Relaxed structures from a DFT study of CCHCCCH(C)O adsorbed on Ru(10-15)

They can include metastable forms and reference structures, such as a clean host or a free molecule. Learned potentials proposed many of the starting structures, and made any amorphous part.

A slab (C6H2ORu80), relaxed in rev-vdW-DF2 with the first 40 atoms held:
89
Lattice="12.5651 0 0 -1.1695 10.7792 0 0 0 22.5" pbc="T T F"
Ru 6.883 0.747 6
Ru 6.591 3.442 6
Ru 6.299 6.136 6
Ru 6.006 8.831 6
Ru 0.308 0.034 6.134
Ru 0.016 2.728 6.134
Ru -0.276 5.423 6.134
Ru -0.569 8.118 6.134
Ru 4.544 1.856 6.804
Ru 4.252 4.551 6.804
Ru 3.96 7.246 6.804
Ru 3.667 9.941 6.804
Ru 10.535 1.143 6.937
Ru 10.242 3.838 6.937
Ru 9.95 6.533 6.937
Ru 9.657 9.227 6.937
Ru 2.498 0.271 7.607
Ru 2.205 2.966 7.607
Ru 1.913 5.661 7.607
Ru 1.621 8.355 7.607
Ru 8.196 2.252 7.741
Ru 7.903 4.947 7.741
Ru 7.611 7.642 7.741
Ru 7.318 10.337 7.741
Ru 0.159 1.381 8.411
Ru -0.134 4.075 8.411
Ru -0.426 6.77 8.411
Ru -0.718 9.465 8.411
Ru 6.149 0.667 8.544
Ru 5.857 3.362 8.544
Ru 5.564 6.057 8.544
Ru 5.272 8.752 8.544
Ru 10.385 2.49 9.214
Ru 10.092 5.185 9.214
Ru 9.8 7.88 9.214
Ru 9.508 10.574 9.214
Ru 3.81 1.777 9.348
Ru 3.518 4.471 9.348
Ru 3.225 7.166 9.348
Ru 2.933 9.861 9.348
Ru 8.339 0.904 10.015
Ru 8.055 3.61 10.024
Ru 7.751 6.289 10.004
Ru 7.47 8.996 10.022
Ru 1.767 0.199 10.121
Ru 1.47 2.89 10.117
Ru 1.178 5.578 10.107
Ru 0.887 8.268 10.116
Ru 5.992 2.009 10.802
Ru 5.706 4.707 10.801
Ru 5.417 7.403 10.796
Ru 5.117 10.107 10.793
Ru 11.99 1.297 10.928
Ru 11.108 9.378 10.935
Ru 11.678 3.999 10.967
Ru 11.413 6.68 10.954
Ru 3.919 0.429 11.629
Ru 3.635 3.109 11.627
Ru 3.341 5.808 11.621
Ru 3.033 8.51 11.635
Ru 9.614 2.423 11.793
Ru 9.357 5.069 11.805
Ru 9.035 7.836 11.816
Ru 8.726 10.518 11.907
Ru 1.617 1.583 12.336
Ru 1.331 4.258 12.329
Ru 1.077 6.889 12.321
Ru 0.752 9.618 12.329
Ru 7.477 0.817 12.496
Ru 7.209 3.484 12.491
Ru 6.58 8.899 12.483
Ru 6.866 6.19 12.601
Ru 11.885 2.669 13.119
Ru 11.403 8.096 13.114
Ru 11.069 10.704 13.085
Ru 5.271 1.933 13.237
Ru 4.979 4.617 13.238
Ru 11.668 5.293 13.16
C 8.725 6.324 13.248
Ru 4.675 7.325 13.235
Ru 4.374 10.015 13.225
C 10.419 1.286 13.408
C 9.483 8.383 13.813
C 9.387 9.788 13.888
C 9.751 0.18 14.088
C 9.378 6.995 14.444
O 10.775 6.581 14.526
H 8.814 0.258 14.67
H 8.891 6.852 15.425

A slab (C6H2ORu80), relaxed in rev-vdW-DF2 with the first 40 atoms held:
89
Lattice="12.5651 0 0 -1.1695 10.7792 0 0 0 22.5" pbc="T T F"
Ru 6.883 0.747 6
Ru 6.591 3.442 6
Ru 6.299 6.136 6
Ru 6.006 8.831 6
Ru 0.308 0.034 6.134
Ru 0.016 2.728 6.134
Ru -0.276 5.423 6.134
Ru -0.569 8.118 6.134
Ru 4.544 1.856 6.804
Ru 4.252 4.551 6.804
Ru 3.96 7.246 6.804
Ru 3.667 9.941 6.804
Ru 10.535 1.143 6.937
Ru 10.242 3.838 6.937
Ru 9.95 6.533 6.937
Ru 9.657 9.227 6.937
Ru 2.498 0.271 7.607
Ru 2.205 2.966 7.607
Ru 1.913 5.661 7.607
Ru 1.621 8.355 7.607
Ru 8.196 2.252 7.741
Ru 7.903 4.947 7.741
Ru 7.611 7.642 7.741
Ru 7.318 10.337 7.741
Ru 0.159 1.381 8.411
Ru -0.134 4.075 8.411
Ru -0.426 6.77 8.411
Ru -0.718 9.465 8.411
Ru 6.149 0.667 8.544
Ru 5.857 3.362 8.544
Ru 5.564 6.057 8.544
Ru 5.272 8.752 8.544
Ru 10.385 2.49 9.214
Ru 10.092 5.185 9.214
Ru 9.8 7.88 9.214
Ru 9.508 10.574 9.214
Ru 3.81 1.777 9.348
Ru 3.518 4.471 9.348
Ru 3.225 7.166 9.348
Ru 2.933 9.861 9.348
Ru 8.329 0.901 10.021
Ru 8.04 3.592 10.008
Ru 7.76 6.303 10.026
Ru 7.45 8.989 10.002
Ru 1.768 0.178 10.114
Ru 1.473 2.887 10.121
Ru 1.184 5.583 10.121
Ru 0.88 8.27 10.114
Ru 5.999 2.013 10.807
Ru 5.69 4.714 10.804
Ru 5.417 7.394 10.795
Ru 5.116 10.098 10.792
Ru 12 1.304 10.933
Ru 11.68 4.012 10.926
Ru 11.379 6.694 10.968
Ru 11.116 9.401 10.968
Ru 3.92 0.421 11.633
Ru 3.628 3.133 11.636
Ru 3.342 5.803 11.633
Ru 3.04 8.506 11.635
Ru 9.311 5.119 11.726
Ru 9.606 2.456 11.807
Ru 9.063 7.762 11.791
Ru 8.757 10.528 11.762
Ru 1.69 1.508 12.322
Ru 1.286 4.24 12.331
Ru 1.018 6.934 12.328
Ru 0.765 9.59 12.328
Ru 7.213 3.53 12.504
Ru 6.925 6.19 12.489
Ru 7.499 0.835 12.6
Ru 6.568 8.881 12.586
Ru 11.987 2.664 13.093
Ru 12.234 0.125 13.163
Ru 5.248 1.937 13.237
Ru 4.983 4.633 13.242
Ru 11.483 5.346 13.15
Ru 4.688 7.315 13.236
Ru 11.361 7.975 13.167
C 8.426 9.035 13.206
Ru 4.393 10.029 13.241
C 10.328 3.674 13.557
C 9.208 1.36 13.716
C 10.267 0.38 13.805
C 9.21 2.83 13.918
H 8.279 3.29 14.356
C 9.046 9.723 14.387
O 10.453 9.35 14.458
H 8.571 9.565 15.371

A slab (C6H2ORu80), relaxed in rev-vdW-DF2 with the first 40 atoms held:
89
Lattice="12.5651 0 0 -1.1695 10.7792 0 0 0 22.5" pbc="T T F"
Ru 6.883 0.747 6
Ru 6.591 3.442 6
Ru 6.299 6.136 6
Ru 6.006 8.831 6
Ru 0.308 0.034 6.134
Ru 0.016 2.728 6.134
Ru -0.276 5.423 6.134
Ru -0.569 8.118 6.134
Ru 4.544 1.856 6.804
Ru 4.252 4.551 6.804
Ru 3.96 7.246 6.804
Ru 3.667 9.941 6.804
Ru 10.535 1.143 6.937
Ru 10.242 3.838 6.937
Ru 9.95 6.533 6.937
Ru 9.657 9.227 6.937
Ru 2.498 0.271 7.607
Ru 2.205 2.966 7.607
Ru 1.913 5.661 7.607
Ru 1.621 8.355 7.607
Ru 8.196 2.252 7.741
Ru 7.903 4.947 7.741
Ru 7.611 7.642 7.741
Ru 7.318 10.337 7.741
Ru 0.159 1.381 8.411
Ru -0.134 4.075 8.411
Ru -0.426 6.77 8.411
Ru -0.718 9.465 8.411
Ru 6.149 0.667 8.544
Ru 5.857 3.362 8.544
Ru 5.564 6.057 8.544
Ru 5.272 8.752 8.544
Ru 10.385 2.49 9.214
Ru 10.092 5.185 9.214
Ru 9.8 7.88 9.214
Ru 9.508 10.574 9.214
Ru 3.81 1.777 9.348
Ru 3.518 4.471 9.348
Ru 3.225 7.166 9.348
Ru 2.933 9.861 9.348
Ru 8.342 0.906 10.017
Ru 8.036 3.595 10.006
Ru 7.749 6.301 10.021
Ru 7.475 8.995 10.02
Ru 1.764 0.187 10.123
Ru 1.479 2.878 10.119
Ru 1.18 5.576 10.121
Ru 0.889 8.276 10.117
Ru 5.993 2.011 10.788
Ru 5.713 4.704 10.813
Ru 5.401 7.427 10.794
Ru 5.125 10.099 10.797
Ru 11.977 1.315 10.934
Ru 11.709 3.994 10.941
Ru 11.392 6.693 10.925
Ru 11.101 9.377 10.959
Ru 3.913 0.442 11.648
Ru 3.637 3.122 11.647
Ru 3.34 5.83 11.629
Ru 3.044 8.494 11.648
Ru 9.64 2.395 11.759
Ru 9.343 5.139 11.762
Ru 9.047 7.792 11.78
Ru 8.736 10.512 11.844
Ru 1.572 1.524 12.348
Ru 1.363 4.22 12.327
Ru 0.971 6.924 12.339
Ru 0.778 9.613 12.325
Ru 7.494 0.801 12.487
Ru 6.91 6.241 12.493
Ru 6.639 8.938 12.484
Ru 7.264 3.552 12.584
Ru 11.897 2.674 13.133
Ru 11.621 5.368 13.101
Ru 11.257 8.018 13.12
Ru 11.025 10.713 13.107
Ru 5.302 1.954 13.226
Ru 4.965 4.628 13.247
Ru 4.671 7.351 13.239
Ru 4.397 10.031 13.224
C 9.839 6.47 13.412
C 10.496 0.999 13.46
C 9.485 3.111 13.697
C 8.858 4.361 13.693
C 10.183 2.073 14.403
C 8.877 5.735 14.415
O 7.601 6.301 14.377
H 10.359 2.027 15.486
H 9.247 5.712 15.46

A slab (C6H2ORu80), relaxed in rev-vdW-DF2 with the first 40 atoms held:
89
Lattice="12.5651 0 0 -1.1695 10.7792 0 0 0 22.5" pbc="T T F"
Ru 6.883 0.747 6
Ru 6.591 3.442 6
Ru 6.299 6.136 6
Ru 6.006 8.831 6
Ru 0.308 0.034 6.134
Ru 0.016 2.728 6.134
Ru -0.276 5.423 6.134
Ru -0.569 8.118 6.134
Ru 4.544 1.856 6.804
Ru 4.252 4.551 6.804
Ru 3.96 7.246 6.804
Ru 3.667 9.941 6.804
Ru 10.535 1.143 6.937
Ru 10.242 3.838 6.937
Ru 9.95 6.533 6.937
Ru 9.657 9.227 6.937
Ru 2.498 0.271 7.607
Ru 2.205 2.966 7.607
Ru 1.913 5.661 7.607
Ru 1.621 8.355 7.607
Ru 8.196 2.252 7.741
Ru 7.903 4.947 7.741
Ru 7.611 7.642 7.741
Ru 7.318 10.337 7.741
Ru 0.159 1.381 8.411
Ru -0.134 4.075 8.411
Ru -0.426 6.77 8.411
Ru -0.718 9.465 8.411
Ru 6.149 0.667 8.544
Ru 5.857 3.362 8.544
Ru 5.564 6.057 8.544
Ru 5.272 8.752 8.544
Ru 10.385 2.49 9.214
Ru 10.092 5.185 9.214
Ru 9.8 7.88 9.214
Ru 9.508 10.574 9.214
Ru 3.81 1.777 9.348
Ru 3.518 4.471 9.348
Ru 3.225 7.166 9.348
Ru 2.933 9.861 9.348
Ru 8.346 0.914 10.011
Ru 8.045 3.597 10.012
Ru 7.739 6.292 10.006
Ru 7.465 8.99 10.01
Ru 1.761 0.193 10.119
Ru 1.472 2.883 10.125
Ru 1.179 5.574 10.119
Ru 0.887 8.278 10.119
Ru 6.001 2.009 10.799
Ru 5.699 4.715 10.801
Ru 5.42 7.395 10.814
Ru 5.12 10.11 10.802
Ru 11.676 3.994 10.942
Ru 11.121 9.36 10.937
Ru 11.977 1.299 10.96
Ru 11.414 6.697 10.957
Ru 3.92 0.418 11.634
Ru 3.624 3.138 11.649
Ru 3.341 5.811 11.634
Ru 3.047 8.516 11.635
Ru 9.332 5.093 11.717
Ru 9.071 7.836 11.771
Ru 8.719 10.493 11.798
Ru 9.608 2.431 11.85
Ru 1.662 1.54 12.326
Ru 1.273 4.214 12.349
Ru 1.038 6.926 12.332
Ru 0.701 9.631 12.347
Ru 7.522 0.833 12.488
Ru 7.194 3.493 12.485
Ru 6.604 8.928 12.49
Ru 6.974 6.258 12.639
Ru 11.894 2.626 13.115
Ru 11.586 5.332 13.134
Ru 10.949 10.72 13.108
Ru 5.274 1.941 13.23
Ru 5.002 4.646 13.24
Ru 4.69 7.335 13.238
Ru 11.425 8.043 13.159
Ru 4.402 10.035 13.233
C 9.443 9.268 13.329
C 10.17 3.64 13.475
C 9.023 5.735 13.657
C 8.599 7.065 13.714
C 9.815 4.744 14.354
C 9.181 8.265 14.496
O 10.491 7.909 14.906
H 10.035 4.762 15.431
H 8.573 8.622 15.351

A slab (C6H2ORu80), relaxed in rev-vdW-DF2 with the first 40 atoms held:
89
Lattice="12.5651 0 0 -1.1695 10.7792 0 0 0 22.5" pbc="T T F"
Ru 6.883 0.747 6
Ru 6.591 3.442 6
Ru 6.299 6.136 6
Ru 6.006 8.831 6
Ru 0.308 0.034 6.134
Ru 0.016 2.728 6.134
Ru -0.276 5.423 6.134
Ru -0.569 8.118 6.134
Ru 4.544 1.856 6.804
Ru 4.252 4.551 6.804
Ru 3.96 7.246 6.804
Ru 3.667 9.941 6.804
Ru 10.535 1.143 6.937
Ru 10.242 3.838 6.937
Ru 9.95 6.533 6.937
Ru 9.657 9.227 6.937
Ru 2.498 0.271 7.607
Ru 2.205 2.966 7.607
Ru 1.913 5.661 7.607
Ru 1.621 8.355 7.607
Ru 8.196 2.252 7.741
Ru 7.903 4.947 7.741
Ru 7.611 7.642 7.741
Ru 7.318 10.337 7.741
Ru 0.159 1.381 8.411
Ru -0.134 4.075 8.411
Ru -0.426 6.77 8.411
Ru -0.718 9.465 8.411
Ru 6.149 0.667 8.544
Ru 5.857 3.362 8.544
Ru 5.564 6.057 8.544
Ru 5.272 8.752 8.544
Ru 10.385 2.49 9.214
Ru 10.092 5.185 9.214
Ru 9.8 7.88 9.214
Ru 9.508 10.574 9.214
Ru 3.81 1.777 9.348
Ru 3.518 4.471 9.348
Ru 3.225 7.166 9.348
Ru 2.933 9.861 9.348
Ru 8.349 0.906 10.014
Ru 8.043 3.606 10.028
Ru 7.755 6.291 10.01
Ru 7.481 8.991 10.026
Ru 1.764 0.191 10.118
Ru 1.477 2.893 10.123
Ru 1.186 5.592 10.118
Ru 0.886 8.288 10.114
Ru 5.984 2.022 10.799
Ru 5.71 4.707 10.796
Ru 5.401 7.396 10.803
Ru 5.111 10.077 10.789
Ru 11.986 1.295 10.942
Ru 11.71 3.98 10.928
Ru 11.407 6.686 10.937
Ru 11.075 9.379 10.963
Ru 3.633 3.12 11.647
Ru 3.037 8.504 11.63
Ru 3.905 0.419 11.653
Ru 3.343 5.786 11.657
Ru 9.046 7.784 11.746
Ru 9.648 2.43 11.759
Ru 9.346 5.116 11.796
Ru 8.742 10.478 11.833
Ru 1.601 1.529 12.333
Ru 1.322 4.267 12.336
Ru 1.053 6.973 12.322
Ru 0.671 9.621 12.34
Ru 7.526 0.815 12.493
Ru 7.245 3.477 12.524
Ru 6.945 6.218 12.484
Ru 6.754 8.795 12.512
Ru 11.864 2.62 13.099
Ru 11.627 5.374 13.094
Ru 11.333 8.01 13.093
Ru 11.036 10.755 13.112
Ru 5.236 1.942 13.248
Ru 4.995 4.626 13.238
Ru 4.674 7.258 13.232
Ru 4.383 9.98 13.247
C 10.141 4.071 13.399
C 9.461 0.638 13.694
C 10.066 1.931 13.834
C 6.254 10.059 13.979
C 9.428 3.218 14.449
O 8.037 3.324 14.37
C 8.316 0.263 14.498
H 8.053 0.864 15.379
H 9.743 3.414 15.493
